Relaxed surfaces of BaLa2Si2S2 (R-3m)

Miller indices refer to the conventional cell with roughly a = 4.2 Å, c = 35.0 Å. A slab's termination, or an adsorbate's site, needn't be the most stable one. Unless it was free, the lattice is the bulk crystal's, which may come from another functional.

A (10-17) slab (4 Ba, 8 La, 8 S and 8 Si atoms), relaxed in r2SCAN:
28
Lattice="4.2162 0 0 -2.1081 14.5016 0 0 0 25.5496" pbc="T T F"
S 2.108 0.009 8.11
Ba 2.108 12.047 8.145
Si 2.108 4.375 8.152
La 0 2.152 8.333
S 0 9.755 8.365
Si 0 5.335 8.749
La 2.108 7.623 8.741
Si 0 6.54 10.931
S 0 2.084 11.193
S 2.108 11.927 11.228
Ba 0 14.234 11.232
La 2.108 4.284 11.277
La 0 9.728 11.448
Si 2.108 7.389 11.763
Si 2.108 8.743 13.787
La 0 6.404 14.102
Ba 0 1.898 14.318
S 2.108 4.204 14.321
La 2.108 11.848 14.273
S 0 14.048 14.357
Si 0 9.592 14.619
La 2.108 8.509 16.808
Si 0 10.797 16.801
S 0 6.377 17.185
La 0 13.979 17.216
S 0 1.622 17.44
Ba 2.108 4.085 17.405
Si 2.108 11.757 17.397

A (10-14) slab (4 Ba, 8 La, 8 S and 8 Si atoms), relaxed in r2SCAN:
28
Lattice="4.2162 0 0 0 12.7047 0 0 0 28.2311" pbc="T T F"
Si 0 11.001 8.186
La 2.108 0.486 8.479
S 0 2.608 8.637
Ba 2.108 4.892 8.873
S 0 7.142 9.401
La 2.108 9.308 9.816
Si 0 11.594 10.395
Si 2.108 12.333 11.354
La 0 1.964 11.651
S 2.108 4.11 11.916
Ba 0 6.373 12.379
S 2.108 8.666 12.811
La 0 10.761 13.341
Si 2.108 0.388 13.618
Si 0 1.011 14.613
La 2.108 3.343 14.89
S 0 5.438 15.42
Ba 2.108 7.731 15.852
S 0 9.994 16.315
La 2.108 12.14 16.58
Si 0 1.771 16.877
Si 2.108 2.509 17.836
La 0 4.796 18.415
S 2.108 6.962 18.83
Ba 0 9.212 19.358
S 2.108 11.496 19.594
La 0 0.913 19.752
Si 2.108 3.103 20.045

A (1 0 -1 10) slab (10 Ba, 20 La, 20 S and 20 Si atoms), relaxed in r2SCAN:
70
Lattice="8.4324 0 0 0 16.9069 0 0 0 28.4718" pbc="T T F"
Ba 8.43 11.595 7.809
S 2.063 9.734 8.462
S 6.366 9.736 8.468
Si 4.217 4.553 9.101
Si 8.429 4.551 9.112
La 4.217 7.841 9.128
La 8.43 7.764 9.166
Si 6.313 5.584 9.55
Si 2.117 5.583 9.551
La 2.106 2.404 9.655
La 6.325 2.406 9.658
S -0.001 0.253 9.756
S 4.215 0.276 9.766
Ba 2.146 14.829 10.281
Ba 6.285 14.83 10.279
S -0.001 12.568 10.687
S 4.216 12.585 10.875
La 2.135 10.423 11.408
La 6.297 10.421 11.419
Si 2.108 7.172 11.502
Si 6.323 7.18 11.514
La 0 4.997 12.204
La 4.215 5.001 12.197
Si 0.003 8.167 12.162
Si 4.213 8.164 12.156
S 2.109 2.833 12.474
S 6.323 2.834 12.48
Ba -0.001 0.552 12.902
Ba 4.216 0.555 12.913
S 2.101 15.182 13.289
S 6.332 15.182 13.286
La -0.001 13.054 13.84
La 4.217 13.056 13.841
Si 4.215 9.846 13.909
Si 0.001 9.854 13.895
La 2.107 7.615 14.631
La 6.325 7.617 14.632
Si 2.109 10.825 14.563
Si 6.323 10.817 14.576
S 4.224 5.489 15.183
S 8.425 5.489 15.185
Ba 2.108 3.21 15.559
Ba 6.325 3.212 15.57
S 0.002 0.93 15.992
S 4.215 0.931 15.998
Si 2.112 12.507 16.315
Si 6.322 12.504 16.31
La 2.11 15.67 16.275
La 6.324 15.674 16.268
Si 0.001 13.491 16.958
Si 4.216 13.499 16.969
La 4.189 10.248 17.064
La 0.027 10.25 17.053
S 2.108 8.086 17.597
S 6.325 8.103 17.785
Ba 0.039 5.841 18.193
Ba 4.178 5.842 18.191
S 2.109 3.489 18.706
S 6.325 3.511 18.715
La 0 1.358 18.814
La 4.219 1.36 18.817
Si 0.011 15.087 18.922
Si 4.208 15.088 18.921
La 2.108 12.83 19.344
La 6.327 12.907 19.306
Si 2.108 16.119 19.371
Si 6.328 16.12 19.36
S 4.261 10.937 20.009
S 8.391 10.935 20.003
Ba 6.327 9.077 20.663

A (0001) slab (2 Ba, 4 La, 4 S and 4 Si atoms), relaxed in r2SCAN:
14
Lattice="4.2162 0 0 0 7.3027 0 0 0 27.5349" pbc="T T F"
Ba 0 0.091 8.159
S 2.108 6.143 9.849
S 0 2.392 9.938
La 2.108 1.254 11.65
La 0 4.825 11.61
Si 0 7.297 13.637
Si 2.108 3.659 13.666
Si 0 2.44 13.898
Si 2.108 6.078 13.868
La 2.108 1.18 15.885
La 0 4.912 15.925
S 0 0.042 17.597
S 2.108 3.594 17.686
Ba 0 2.343 19.376
